Relaxed structures from a DFT study of these cases:
- dichlorobis(cyclopentadienyl)hafnium adsorbed on a full inhibitor layer of (dimethylamino)trimethylsilane (bound by SiMe3(NMe2) → SiC5H14N* + ½ H2; 1.9 per nm²) on bare Ru(0001)
- the reaction HfCp2Cl2 → C10H9Cl2Hf* + H* (by C-H scission; HfCp2Cl2 = dichlorobis(cyclopentadienyl)hafnium) at a full inhibitor layer of (dimethylamino)trimethylsilane (bound by SiMe3(NMe2) → SiC5H14N* + ½ H2; 1.9 per nm²) on bare Ru(0001)
- the reaction HfCp2Cl2 → Hf(C5H5)2Cl* + Cl* (HfCp2Cl2 = dichlorobis(cyclopentadienyl)hafnium) at a full inhibitor layer of (dimethylamino)trimethylsilane (bound by SiMe3(NMe2) → SiC5H14N* + ½ H2; 1.9 per nm²) on bare Ru(0001)
- the reaction [C5H14NSi]* + HfCp2Cl2 → Cl* + [C5H14NSi]Hf(C5H5)2Cl* (HfCp2Cl2 = dichlorobis(cyclopentadienyl)hafnium) at a full inhibitor layer of (dimethylamino)trimethylsilane (bound by SiMe3(NMe2) → SiC5H14N* + ½ H2; 1.9 per nm²) on bare Ru(0001)
- dichlorobis(cyclopentadienyl)hafnium adsorbed on a full inhibitor layer of (dimethylamino)trimethylsilane (bound by SiMe3(NMe2) → SiC5H14N* + ½ H2; 1.9 per nm²), less one molecule per cell, on bare Ru(0001)
- the reaction HfCp2Cl2 → Hf(C5H5)2Cl* + Cl* (HfCp2Cl2 = dichlorobis(cyclopentadienyl)hafnium) at a full inhibitor layer of (dimethylamino)trimethylsilane (bound by SiMe3(NMe2) → SiC5H14N* + ½ H2; 1.9 per nm²), less one molecule per cell, on bare Ru(0001)

They can include metastable forms and reference structures, such as a clean host or a free molecule. Learned potentials proposed many of the starting structures, and made any amorphous part.

A slab (C15H42N3Ru100Si3), relaxed in r2SCAN+rVV10 with the first 50 atoms held:
163
Lattice="13.485 0 0 -6.7425 11.6784 0 0 0 25" pbc="T T F"
Ru 0 1.557 6
Ru 2.697 1.557 6
Ru 5.394 1.557 6
Ru 8.091 1.557 6
Ru 10.788 1.557 6
Ru -1.349 3.893 6
Ru 1.348 3.893 6
Ru 4.045 3.893 6
Ru 6.742 3.893 6
Ru 9.439 3.893 6
Ru -2.697 6.229 6
Ru 0 6.229 6
Ru 2.697 6.229 6
Ru 5.394 6.229 6
Ru 8.091 6.229 6
Ru -4.046 8.564 6
Ru -1.349 8.564 6
Ru 1.348 8.564 6
Ru 4.045 8.564 6
Ru 6.742 8.564 6
Ru -5.394 10.9 6
Ru -2.697 10.9 6
Ru 0 10.9 6
Ru 2.697 10.9 6
Ru 5.394 10.9 6
Ru 1.348 0.779 8.126
Ru 4.045 0.779 8.126
Ru 6.742 0.779 8.126
Ru 9.439 0.779 8.126
Ru 12.136 0.779 8.126
Ru 0 3.114 8.126
Ru 2.697 3.114 8.126
Ru 5.394 3.114 8.126
Ru 8.091 3.114 8.126
Ru 10.788 3.114 8.126
Ru -1.349 5.45 8.126
Ru 1.348 5.45 8.126
Ru 4.045 5.45 8.126
Ru 6.742 5.45 8.126
Ru 9.439 5.45 8.126
Ru -2.697 7.786 8.126
Ru 0 7.786 8.126
Ru 2.697 7.786 8.126
Ru 5.394 7.786 8.126
Ru 8.091 7.786 8.126
Ru -4.046 10.121 8.126
Ru -1.349 10.121 8.126
Ru 1.348 10.121 8.126
Ru 4.045 10.121 8.126
Ru 6.742 10.121 8.126
Ru 0.006 1.56 10.246
Ru 5.397 1.569 10.243
Ru -1.347 3.893 10.241
Ru 1.348 3.893 10.247
Ru 4.045 3.894 10.247
Ru 9.442 3.892 10.248
Ru -2.688 6.223 10.248
Ru -1.34 8.558 10.239
Ru 4.043 8.566 10.249
Ru 6.735 8.568 10.238
Ru -5.394 10.918 10.225
Ru 2.689 1.561 10.254
Ru 8.1 1.557 10.251
Ru 10.785 1.559 10.259
Ru 6.742 3.9 10.25
Ru 0.003 6.23 10.256
Ru 2.699 6.228 10.256
Ru 5.404 6.231 10.264
Ru 8.075 6.231 10.253
Ru -4.055 8.567 10.254
Ru 1.342 8.565 10.263
Ru -2.691 10.884 10.257
Ru 0.009 10.885 10.255
Ru 2.69 10.894 10.26
Ru 5.39 10.901 10.261
Ru 4.068 0.785 12.291
Ru 6.727 0.796 12.297
Ru 9.459 0.801 12.294
Ru 12.106 0.796 12.312
Ru 0.003 3.132 12.291
Ru 2.689 3.123 12.301
Ru 5.361 3.127 12.277
Ru 8.116 3.093 12.286
Ru 10.789 3.119 12.292
Ru -1.308 5.434 12.301
Ru 4.027 5.447 12.294
Ru 1.35 5.451 12.305
Ru 9.47 5.466 12.3
Ru 8.128 7.73 12.331
Ru -2.683 7.8 12.291
Ru -0.005 7.759 12.299
Ru 2.717 7.768 12.296
Ru 5.379 7.804 12.296
Ru -4.067 10.135 12.321
Ru 4.067 10.099 12.291
Ru 6.748 10.132 12.322
Ru -1.331 10.164 12.338
Ru 1.351 0.772 12.361
Ru 6.71 5.417 12.408
Ru 1.379 10.092 12.407
C -5.366 11.086 14.022
C -1.154 11.498 14.048
C 9.13 6.905 14.076
H 6.347 0.692 14.168
H 9.575 5.836 14.177
H -4.458 10.393 14.214
H 7.219 10.407 14.233
H 4.664 0.268 14.479
H 11.927 0.953 14.478
H -3.542 7.514 14.52
H 6.767 3.156 14.724
N 6.756 5.265 14.722
N 1.365 10.113 14.734
H 8.645 0.493 14.848
H 8.384 3.889 14.771
H 3.259 11.036 14.785
H 4.831 4.428 14.94
H -1.082 7.99 14.93
H 5.899 8.335 14.876
H 2.936 8.717 14.928
H -0.618 2.373 15.017
H 1.683 2.822 15.02
H 4.86 6.194 14.968
H 1.32 7.997 14.955
C 7.357 3.981 15.143
H 3.217 1.998 15.222
C 2.258 11.197 15.201
C 5.391 5.299 15.296
Si 7.743 6.672 15.3
C 1.909 8.851 15.289
Si -0.346 10.37 15.298
C 12.347 1.486 15.383
Si 1.359 0.417 15.646
C 2.205 2.078 15.63
C 6.603 8.09 15.678
C -1.183 8.755 15.705
H -2.253 8.959 15.821
H 7.213 8.98 15.845
H 11.463 1.808 15.95
H 5.247 10.568 16.074
N -0.285 0.642 16.169
H 7.364 3.885 16.237
H 2.33 11.212 16.296
H 5.425 5.27 16.395
H 1.926 8.882 16.389
H 6.045 7.895 16.599
H 2.272 2.452 16.657
H -0.813 8.357 16.654
H -3.424 11.027 16.653
H 6.862 0.641 16.82
C 5.715 11.247 16.804
H 9.274 5.438 16.869
C -4.482 11.066 16.932
C -0.256 11.3 16.933
C 8.516 6.219 16.954
H -4.83 10.035 17.015
H 9.012 7.11 17.354
H 6.366 10.656 17.448
H -1.261 11.366 17.361
H 4.916 11.669 17.425
H 7.777 5.902 17.696
H 0.371 10.788 17.669
H -4.542 11.53 17.92

A slab (C20Cl2H38HfN2Ru100Si2), relaxed in r2SCAN+rVV10 with the first 50 atoms held:
165
Lattice="13.485 0 0 -6.7425 11.6784 0 0 0 25" pbc="T T F"
Ru 0 1.557 6
Ru 2.697 1.557 6
Ru 5.394 1.557 6
Ru 8.091 1.557 6
Ru 10.788 1.557 6
Ru -1.349 3.893 6
Ru 1.348 3.893 6
Ru 4.045 3.893 6
Ru 6.742 3.893 6
Ru 9.439 3.893 6
Ru -2.697 6.229 6
Ru 0 6.229 6
Ru 2.697 6.229 6
Ru 5.394 6.229 6
Ru 8.091 6.229 6
Ru -4.046 8.564 6
Ru -1.349 8.564 6
Ru 1.348 8.564 6
Ru 4.045 8.564 6
Ru 6.742 8.564 6
Ru -5.394 10.9 6
Ru -2.697 10.9 6
Ru 0 10.9 6
Ru 2.697 10.9 6
Ru 5.394 10.9 6
Ru 1.348 0.779 8.126
Ru 4.045 0.779 8.126
Ru 6.742 0.779 8.126
Ru 9.439 0.779 8.126
Ru 12.136 0.779 8.126
Ru 0 3.114 8.126
Ru 2.697 3.114 8.126
Ru 5.394 3.114 8.126
Ru 8.091 3.114 8.126
Ru 10.788 3.114 8.126
Ru -1.349 5.45 8.126
Ru 1.348 5.45 8.126
Ru 4.045 5.45 8.126
Ru 6.742 5.45 8.126
Ru 9.439 5.45 8.126
Ru -2.697 7.786 8.126
Ru 0 7.786 8.126
Ru 2.697 7.786 8.126
Ru 5.394 7.786 8.126
Ru 8.091 7.786 8.126
Ru -4.046 10.121 8.126
Ru -1.349 10.121 8.126
Ru 1.348 10.121 8.126
Ru 4.045 10.121 8.126
Ru 6.742 10.121 8.126
Ru 0.003 1.565 10.244
Ru 2.696 1.563 10.245
Ru 8.088 1.559 10.249
Ru 10.784 1.555 10.25
Ru -1.34 3.891 10.247
Ru 4.047 3.899 10.25
Ru 6.744 3.899 10.246
Ru 5.396 6.223 10.236
Ru 4.039 8.566 10.241
Ru -2.685 10.894 10.245
Ru 5.387 10.899 10.246
Ru 5.399 1.558 10.261
Ru 1.346 3.887 10.258
Ru 9.437 3.896 10.266
Ru -2.698 6.221 10.255
Ru 0.002 6.22 10.253
Ru 2.69 6.231 10.259
Ru 8.078 6.213 10.276
Ru -4.048 8.562 10.251
Ru -1.349 8.564 10.263
Ru 1.346 8.572 10.264
Ru 6.744 8.561 10.26
Ru -5.392 10.915 10.251
Ru 0.01 10.891 10.259
Ru 2.691 10.89 10.252
Ru 1.342 0.741 12.324
Ru 4.054 0.785 12.274
Ru 6.74 0.813 12.281
Ru 9.46 0.785 12.283
Ru 12.101 0.757 12.27
Ru 2.708 3.109 12.303
Ru 5.4 3.086 12.308
Ru 8.113 3.089 12.309
Ru 10.782 3.105 12.274
Ru -1.321 5.441 12.278
Ru 1.357 5.465 12.289
Ru 4.021 5.483 12.304
Ru -2.682 7.763 12.302
Ru 0.009 7.751 12.304
Ru 2.701 7.766 12.291
Ru 5.378 7.816 12.29
Ru 8.052 7.808 12.29
Ru -4.064 10.116 12.285
Ru -1.371 10.14 12.346
Ru 4.071 10.123 12.291
Ru 6.741 10.111 12.288
Ru -0.007 3.093 12.401
Ru 6.774 5.463 12.402
Ru 9.46 5.452 12.356
Ru 1.361 10.13 12.398
C 1.277 0.229 14.401
Cl 5.323 4.763 14.353
H 2.886 3.514 14.472
H 0.212 7.273 14.53
C -1.642 10.341 14.463
H 9.251 0.354 14.644
H 8.92 2.782 14.581
H 11.267 2.935 14.626
Cl -3.556 6.471 14.594
H 5.382 7.939 14.612
N -0.106 2.92 14.699
N 1.391 10.236 14.698
H -6.318 11.272 14.689
H -4.553 11.388 14.741
H 7.493 0.576 14.807
H 11.982 1.316 14.767
H 7.916 8.79 14.796
H -2.526 9.77 14.792
H -1.81 11.388 14.759
H -0.851 4.88 14.923
H 2.462 8.413 14.896
H 3.464 9.874 14.877
H 0.91 4.761 14.979
C 12.078 2.358 15.098
C 1.597 11.633 15.119
C 2.519 9.45 15.239
Si 1.208 1.824 15.324
H 3.661 2.143 15.279
C 2.793 2.805 15.318
C -0.016 4.271 15.288
Hf 7.579 5.658 15.35
C 6.075 7.724 15.422
C -0.138 7.784 15.446
Si -0.199 9.646 15.37
H 6.428 2.644 15.53
C 8.547 3.283 15.471
C 7.395 8.19 15.534
H -1.139 7.4 15.658
C 7.239 3.189 15.988
H 8.464 0.034 16.208
H 11.941 2.399 16.188
H 2.87 3.427 16.217
H 10.345 4.35 16.249
H 0.532 7.457 16.248
H 2.527 9.473 16.34
C 9.306 4.091 16.357
H -0.065 4.232 16.387
C 5.78 6.945 16.57
H 4.843 6.45 16.773
C 7.929 7.707 16.757
C 0.808 1.483 17.135
H 8.927 7.888 17.127
C 7.171 3.961 17.167
C -0.26 10.212 17.17
H -0.029 0.792 17.254
H -0.43 11.287 17.265
C 8.464 4.499 17.406
C 6.914 6.973 17.409
H 1.685 1.006 17.584
H -1.106 9.707 17.648
H 0.596 2.383 17.719
H 0.634 9.956 17.745
H 6.298 4.088 17.79
H 8.762 5.111 18.242
H 6.991 6.501 18.374

A slab (C20Cl2H38HfN2Ru100Si2), relaxed in r2SCAN+rVV10 with the first 50 atoms held:
165
Lattice="13.485 0 0 -6.7425 11.6784 0 0 0 25" pbc="T T F"
Ru 0 1.557 6
Ru 2.697 1.557 6
Ru 5.394 1.557 6
Ru 8.091 1.557 6
Ru 10.788 1.557 6
Ru -1.349 3.893 6
Ru 1.348 3.893 6
Ru 4.045 3.893 6
Ru 6.742 3.893 6
Ru 9.439 3.893 6
Ru -2.697 6.229 6
Ru 0 6.229 6
Ru 2.697 6.229 6
Ru 5.394 6.229 6
Ru 8.091 6.229 6
Ru -4.046 8.564 6
Ru -1.349 8.564 6
Ru 1.348 8.564 6
Ru 4.045 8.564 6
Ru 6.742 8.564 6
Ru -5.394 10.9 6
Ru -2.697 10.9 6
Ru 0 10.9 6
Ru 2.697 10.9 6
Ru 5.394 10.9 6
Ru 1.348 0.779 8.126
Ru 4.045 0.779 8.126
Ru 6.742 0.779 8.126
Ru 9.439 0.779 8.126
Ru 12.136 0.779 8.126
Ru 0 3.114 8.126
Ru 2.697 3.114 8.126
Ru 5.394 3.114 8.126
Ru 8.091 3.114 8.126
Ru 10.788 3.114 8.126
Ru -1.349 5.45 8.126
Ru 1.348 5.45 8.126
Ru 4.045 5.45 8.126
Ru 6.742 5.45 8.126
Ru 9.439 5.45 8.126
Ru -2.697 7.786 8.126
Ru 0 7.786 8.126
Ru 2.697 7.786 8.126
Ru 5.394 7.786 8.126
Ru 8.091 7.786 8.126
Ru -4.046 10.121 8.126
Ru -1.349 10.121 8.126
Ru 1.348 10.121 8.126
Ru 4.045 10.121 8.126
Ru 6.742 10.121 8.126
Ru 5.385 1.551 10.248
Ru 8.094 1.561 10.244
Ru -1.341 3.894 10.249
Ru 6.744 3.898 10.209
Ru -0.001 6.225 10.246
Ru 2.695 6.233 10.242
Ru -4.041 8.557 10.218
Ru -1.346 8.564 10.235
Ru 4.037 8.571 10.243
Ru -5.4 10.913 10.249
Ru 0.005 1.57 10.254
Ru 2.686 1.559 10.257
Ru 10.789 1.558 10.251
Ru 1.339 3.887 10.253
Ru 4.047 3.9 10.255
Ru 9.44 3.891 10.274
Ru -2.699 6.226 10.257
Ru 5.42 6.222 10.278
Ru 8.073 6.225 10.292
Ru 1.348 8.576 10.255
Ru 6.734 8.557 10.259
Ru -2.684 10.895 10.255
Ru 0.008 10.883 10.259
Ru 2.694 10.89 10.259
Ru 5.392 10.898 10.263
Ru 4.043 0.788 12.277
Ru 6.742 0.777 12.254
Ru 9.477 0.793 12.281
Ru 12.116 0.762 12.281
Ru 2.721 3.135 12.299
Ru 5.372 3.096 12.296
Ru 8.11 3.092 12.311
Ru 10.783 3.1 12.283
Ru -1.341 5.473 12.277
Ru 1.367 5.48 12.281
Ru 3.999 5.47 12.27
Ru 9.464 5.467 12.344
Ru -2.661 7.766 12.274
Ru -0.002 7.767 12.291
Ru 2.667 7.759 12.275
Ru 8.093 7.788 12.34
Ru -4.03 10.114 12.262
Ru 6.72 10.138 12.297
Ru 4.052 10.151 12.293
Ru 1.349 0.789 12.354
Ru -0.016 3.136 12.398
Ru 5.375 7.78 12.39
Ru -1.372 10.134 12.352
Ru 1.359 10.143 12.402
Ru 6.761 5.437 12.462
H 4.397 8.056 14.033
Cl 6.66 3.7 14.246
H 10.079 4.932 14.28
Cl -5.304 9.263 14.368
C 1.443 0.706 14.495
H 3.028 3.851 14.456
C -1.612 10.487 14.457
H 9.191 0.567 14.558
H 11.23 3.018 14.639
H 7.421 0.749 14.71
N -0.14 3.2 14.703
H 0.188 7.434 14.659
N 1.377 10.415 14.702
H -1.721 11.561 14.693
H 0.646 0.026 14.818
H 2.392 0.243 14.804
H -1.013 5.128 14.761
H 4.572 5.475 14.848
H -2.918 7.544 14.77
C 5.085 7.648 14.831
H -2.528 10.005 14.825
H 3.455 10.116 14.847
H 12.094 1.494 14.894
H 0.754 5.111 14.876
Hf 7.439 6.869 14.921
C 8.284 0.161 15.042
H 2.48 8.641 15.014
C -1.392 2.559 15.148
C 9.621 5.557 15.066
C -0.154 4.59 15.188
C 5.019 6.322 15.349
C 2.531 9.699 15.271
Si 1.267 2.279 15.397
C 2.786 3.358 15.414
C -3.534 6.891 15.379
Si -0.189 9.818 15.414
C -0.064 7.966 15.587
H 3.652 2.743 15.677
H 5.853 9.526 15.744
C 5.685 8.464 15.829
H -1.014 7.564 15.946
H 8.407 0.298 16.126
C 8.786 5.06 16.104
H -1.536 2.68 16.23
H 8.397 4.057 16.174
H 2.693 4.16 16.153
H -0.242 4.631 16.285
H 0.703 7.71 16.325
H 2.574 9.809 16.366
C 5.63 6.314 16.612
C -4.174 7.233 16.592
C 6.041 7.645 16.912
C 8.626 6.086 17.055
H -4.131 8.195 17.081
C 0.872 1.963 17.215
H 5.758 5.447 17.242
C -0.264 10.464 17.186
H -0.451 11.539 17.233
H 0.08 1.224 17.35
H 1.773 1.561 17.689
H -1.102 9.969 17.686
H 0.595 2.866 17.767
H 6.534 7.972 17.815
H 0.633 10.246 17.772
H 8.064 6.013 17.972

A slab (C20Cl2H38HfN2Ru100Si2), relaxed in r2SCAN+rVV10 with the first 50 atoms held:
165
Lattice="13.485 0 0 -6.7425 11.6784 0 0 0 25" pbc="T T F"
Ru 0 1.557 6
Ru 2.697 1.557 6
Ru 5.394 1.557 6
Ru 8.091 1.557 6
Ru 10.788 1.557 6
Ru -1.349 3.893 6
Ru 1.348 3.893 6
Ru 4.045 3.893 6
Ru 6.742 3.893 6
Ru 9.439 3.893 6
Ru -2.697 6.229 6
Ru 0 6.229 6
Ru 2.697 6.229 6
Ru 5.394 6.229 6
Ru 8.091 6.229 6
Ru -4.046 8.564 6
Ru -1.349 8.564 6
Ru 1.348 8.564 6
Ru 4.045 8.564 6
Ru 6.742 8.564 6
Ru -5.394 10.9 6
Ru -2.697 10.9 6
Ru 0 10.9 6
Ru 2.697 10.9 6
Ru 5.394 10.9 6
Ru 1.348 0.779 8.126
Ru 4.045 0.779 8.126
Ru 6.742 0.779 8.126
Ru 9.439 0.779 8.126
Ru 12.136 0.779 8.126
Ru 0 3.114 8.126
Ru 2.697 3.114 8.126
Ru 5.394 3.114 8.126
Ru 8.091 3.114 8.126
Ru 10.788 3.114 8.126
Ru -1.349 5.45 8.126
Ru 1.348 5.45 8.126
Ru 4.045 5.45 8.126
Ru 6.742 5.45 8.126
Ru 9.439 5.45 8.126
Ru -2.697 7.786 8.126
Ru 0 7.786 8.126
Ru 2.697 7.786 8.126
Ru 5.394 7.786 8.126
Ru 8.091 7.786 8.126
Ru -4.046 10.121 8.126
Ru -1.349 10.121 8.126
Ru 1.348 10.121 8.126
Ru 4.045 10.121 8.126
Ru 6.742 10.121 8.126
Ru 0.004 1.567 10.249
Ru 2.694 1.562 10.237
Ru 8.095 1.554 10.248
Ru 10.778 1.563 10.248
Ru 4.048 3.896 10.248
Ru 6.745 3.891 10.225
Ru -2.691 6.219 10.25
Ru 8.08 6.223 10.238
Ru -4.047 8.572 10.248
Ru -1.342 8.56 10.235
Ru 0.008 10.889 10.248
Ru 5.384 10.889 10.242
Ru 5.395 1.559 10.253
Ru -1.339 3.886 10.254
Ru 1.346 3.886 10.258
Ru 9.444 3.894 10.269
Ru -0.001 6.223 10.25
Ru 2.694 6.234 10.261
Ru 5.391 6.229 10.254
Ru 1.347 8.57 10.265
Ru 4.043 8.568 10.256
Ru 6.741 8.558 10.28
Ru -5.385 10.907 10.256
Ru -2.701 10.889 10.253
Ru 2.692 10.894 10.259
Ru 1.299 0.763 12.341
Ru 4.03 0.752 12.297
Ru 6.732 0.788 12.292
Ru 9.446 0.802 12.294
Ru 12.12 0.75 12.293
Ru 2.681 3.093 12.274
Ru 5.372 3.142 12.313
Ru 8.106 3.111 12.293
Ru 10.767 3.11 12.291
Ru 4.023 5.42 12.324
Ru 6.77 5.436 12.315
Ru -1.328 5.468 12.288
Ru 1.329 5.476 12.291
Ru 9.447 5.452 12.315
Ru -2.651 7.812 12.275
Ru -0.004 7.758 12.29
Ru 2.686 7.777 12.292
Ru 8.116 7.777 12.311
Ru -4.037 10.109 12.298
Ru 4.02 10.118 12.288
Ru 6.765 10.142 12.304
Ru -1.36 10.166 12.334
Ru 0.007 3.142 12.417
Ru 5.394 7.765 12.368
Ru 1.372 10.098 12.413
C 0.021 0.212 14.023
C -1.208 11.523 14.02
H 12.368 0.446 14.146
H 6.33 0.681 14.149
H 5.059 8.513 14.127
H 4.623 0.323 14.444
Cl 9.1 6.811 14.448
Cl 4.648 4.197 14.473
H 6.824 10.86 14.45
N 0.013 3.084 14.763
H -1.679 4.339 14.849
N 1.27 10.125 14.762
H 8.57 0.498 14.898
H 7.127 2.501 14.861
H 11.431 2.606 14.878
H 9.412 3.841 14.872
C 5.475 7.835 14.92
H -1.155 7.98 14.892
H 3.171 11.028 14.879
H 3.038 1.895 15
H 1.912 4.014 14.983
H 0.53 5.12 14.951
H 1.211 8.01 14.96
H 2.825 8.73 14.965
Hf 6.809 5.635 15.139
C -1.357 3.368 15.243
Si 0.587 1.443 15.304
C 0.883 4.147 15.314
H 7.44 8.786 15.341
C 1.797 8.859 15.312
Si -0.457 10.371 15.282
C 2.158 11.199 15.261
H 3.725 6.56 15.414
C 7.429 3.214 15.617
C 8.642 3.922 15.625
C -1.309 8.753 15.649
C 4.682 6.961 15.71
C 6.641 8.142 15.673
H -2.387 8.942 15.684
C 2.395 1.449 15.759
H 2.701 0.403 15.875
H -1.4 3.399 16.34
H 0.851 4.15 16.415
H 1.804 8.877 16.414
H 2.189 11.212 16.359
H -0.998 8.37 16.627
H 2.556 1.958 16.714
C 6.661 3.643 16.732
C 8.633 4.797 16.742
H 12.1 0.899 16.771
H 6.723 0.612 16.855
C -0.309 1.022 16.906
C 5.364 6.704 16.91
C 6.583 7.438 16.887
C -0.434 11.284 16.929
H 5.678 3.285 16.999
H 9.419 5.484 17.015
H 0.085 0.069 17.274
H -1.468 11.378 17.279
C 7.428 4.588 17.442
H -0.147 1.765 17.691
H 5.014 6.069 17.709
H 7.331 7.462 17.665
H 0.12 10.742 17.701
H 7.128 5.094 18.345

A slab (C10H28N2Ru100Si2), relaxed in r2SCAN+rVV10 with the first 50 atoms held:
142
Lattice="13.485 0 0 -6.7425 11.6784 0 0 0 25" pbc="T T F"
Ru 0 1.557 6
Ru 2.697 1.557 6
Ru 5.394 1.557 6
Ru 8.091 1.557 6
Ru 10.788 1.557 6
Ru -1.349 3.893 6
Ru 1.348 3.893 6
Ru 4.045 3.893 6
Ru 6.742 3.893 6
Ru 9.439 3.893 6
Ru -2.697 6.229 6
Ru 0 6.229 6
Ru 2.697 6.229 6
Ru 5.394 6.229 6
Ru 8.091 6.229 6
Ru -4.046 8.564 6
Ru -1.349 8.564 6
Ru 1.348 8.564 6
Ru 4.045 8.564 6
Ru 6.742 8.564 6
Ru -5.394 10.9 6
Ru -2.697 10.9 6
Ru 0 10.9 6
Ru 2.697 10.9 6
Ru 5.394 10.9 6
Ru 1.348 0.779 8.126
Ru 4.045 0.779 8.126
Ru 6.742 0.779 8.126
Ru 9.439 0.779 8.126
Ru 12.136 0.779 8.126
Ru 0 3.114 8.126
Ru 2.697 3.114 8.126
Ru 5.394 3.114 8.126
Ru 8.091 3.114 8.126
Ru 10.788 3.114 8.126
Ru -1.349 5.45 8.126
Ru 1.348 5.45 8.126
Ru 4.045 5.45 8.126
Ru 6.742 5.45 8.126
Ru 9.439 5.45 8.126
Ru -2.697 7.786 8.126
Ru 0 7.786 8.126
Ru 2.697 7.786 8.126
Ru 5.394 7.786 8.126
Ru 8.091 7.786 8.126
Ru -4.046 10.121 8.126
Ru -1.349 10.121 8.126
Ru 1.348 10.121 8.126
Ru 4.045 10.121 8.126
Ru 6.742 10.121 8.126
Ru 2.694 1.565 10.24
Ru 5.395 1.568 10.246
Ru 8.095 1.559 10.245
Ru 6.741 3.893 10.247
Ru -0.002 6.227 10.249
Ru -1.345 8.559 10.226
Ru 4.047 8.566 10.249
Ru -2.698 10.888 10.25
Ru 0.007 10.889 10.249
Ru 5.385 10.891 10.245
Ru 0.005 1.569 10.252
Ru 10.776 1.562 10.252
Ru -1.341 3.887 10.26
Ru 1.348 3.887 10.263
Ru 4.046 3.894 10.256
Ru 9.438 3.897 10.261
Ru -2.7 6.226 10.252
Ru 2.695 6.228 10.257
Ru 5.394 6.231 10.252
Ru 8.091 6.23 10.251
Ru -4.05 8.565 10.25
Ru 1.341 8.571 10.26
Ru 6.741 8.557 10.259
Ru -5.385 10.909 10.256
Ru 2.688 10.896 10.257
Ru 12.125 0.748 12.293
Ru 1.299 0.761 12.336
Ru 4.04 0.768 12.301
Ru 6.721 0.798 12.299
Ru 9.441 0.803 12.295
Ru 2.723 3.12 12.294
Ru 8.099 3.127 12.303
Ru 10.749 3.124 12.297
Ru 5.382 3.154 12.302
Ru 4.048 5.449 12.305
Ru 6.742 5.443 12.306
Ru -1.361 5.48 12.291
Ru 1.355 5.471 12.295
Ru 9.44 5.457 12.304
Ru -2.705 7.786 12.297
Ru -0.019 7.762 12.29
Ru 2.712 7.767 12.293
Ru 5.388 7.777 12.308
Ru 8.097 7.781 12.305
Ru -4.044 10.079 12.302
Ru 4.042 10.093 12.287
Ru 6.76 10.113 12.319
Ru -1.354 10.166 12.33
Ru 0.012 3.145 12.407
Ru 1.373 10.094 12.413
C 0.045 0.224 14.032
C -1.18 11.518 14.023
H 12.391 0.448 14.152
H 6.337 0.695 14.168
H 4.645 0.292 14.462
H 6.862 10.878 14.469
N 0.013 3.11 14.726
N 1.315 10.098 14.73
H 11.429 2.615 14.842
H -1.697 4.349 14.819
H -1.095 7.947 14.843
H 3.211 11.014 14.849
H 8.599 0.477 14.871
H 1.901 4.071 14.942
H 0.501 5.155 14.907
H 1.263 7.982 14.932
H 2.881 8.697 14.944
H 3.052 1.998 14.95
C -1.363 3.38 15.206
C 2.197 11.179 15.229
Si 0.612 1.482 15.291
C 0.869 4.188 15.274
C 1.848 8.831 15.284
Si -0.414 10.341 15.262
C -1.26 8.716 15.603
H -2.34 8.892 15.629
C 2.427 1.529 15.714
H 2.759 0.491 15.818
H -1.402 3.409 16.302
H 2.229 11.187 16.326
H 0.835 4.197 16.373
H 1.843 8.852 16.384
H -0.955 8.325 16.58
H 2.589 2.033 16.671
H 6.747 0.572 16.845
H 12.153 0.943 16.792
C -0.255 1.081 16.91
C -0.385 11.233 16.916
H 0.157 0.143 17.292
H -1.414 11.301 17.281
H -0.091 1.843 17.677
H 0.19 10.696 17.675
